Relaxed crystal structures

Cu4SiO4 (I-4m2), relaxed in r2SCAN:
{"group": "I-4m2", "cell": {"a": 7.907, "c": 4.184}, "sites": [["Si", "2c", 0, 0.5, 0.25], ["Cu", "8g", 0.1728, 0.1728, 0], ["O", "8i", 0.3265, 0, -0.039]]}

Cu2CdO2 (I-42d), relaxed in r2SCAN:
{"group": "I-42d", "cell": {"a": 4.925, "c": 11.948}, "sites": [["Cd", "4a", 0, 0, 0], ["Cu", "8c", 0, 0, 0.6089], ["O", "8d", 0.2251, 0.25, 0.125]]}

Cu2ZnO2 (I-42d), relaxed in r2SCAN:
{"group": "I-42d", "cell": {"a": 4.76, "c": 10.744}, "sites": [["Zn", "4a", 0, 0, 0], ["Cu", "8c", 0, 0, 0.6134], ["O", "8d", 0.198, 0.25, 0.125]]}

Cu2MgO2 (P41212), relaxed in r2SCAN:
{"group": "P4_12_12", "cell": {"a": 5.682, "c": 7.488}, "sites": [["Mg", "4a", 0.3117, 0.3117, 0], ["Cu", "8b", 0.7385, 0.014, 0.1305], ["O", "8b", 0.6574, 0.2635, -0.0225]]}

KCu3O2 (C2/c), relaxed in r2SCAN:
{"group": "C2/c", "cell": {"a": 7.636, "b": 7.632, "c": 8.535, "beta": 103.96}, "sites": [["K", "4e", 0, 0.6285, 0.25], ["Cu", "4a", 0, 0, 0], ["Cu", "4d", 0.25, 0.25, 0.5], ["Cu", "4e", 0, 0.213, 0.25], ["O", "8f", -0.0049, 0.2347, 0.0358]]}

RbCu3O2 (C2/c), relaxed in r2SCAN:
{"group": "C2/c", "cell": {"a": 7.309, "b": 7.755, "c": 9.102, "beta": 107.54}, "sites": [["Rb", "4e", 0, 0.6403, 0.25], ["Cu", "4a", 0, 0, 0], ["Cu", "4d", 0.25, 0.25, 0.5], ["Cu", "4e", 0, 0.205, 0.25], ["O", "8f", 0.0115, 0.2262, 0.0531]]}

CsCu3O2 (C2/c), relaxed in r2SCAN:
{"group": "C2/c", "cell": {"a": 7.371, "b": 7.88, "c": 9.569, "beta": 110.32}, "sites": [["Cs", "4e", 0, 0.6435, 0.25], ["Cu", "4a", 0, 0, 0], ["Cu", "4d", 0.25, 0.25, 0.5], ["Cu", "4e", 0, 0.1971, 0.25], ["O", "8f", 0.0128, 0.2177, 0.0637]]}

RbCu3O2 (C2/c), relaxed in PBEsol:
{"group": "C2/c", "cell": {"a": 7.332, "b": 7.727, "c": 8.969, "beta": 106.87}, "sites": [["Rb", "4e", 0, 0.6361, 0.25], ["Cu", "4a", 0, 0, 0], ["Cu", "4d", 0.25, 0.25, 0.5], ["Cu", "4e", 0, 0.2042, 0.25], ["O", "8f", 0.0093, 0.2277, 0.0499]]}
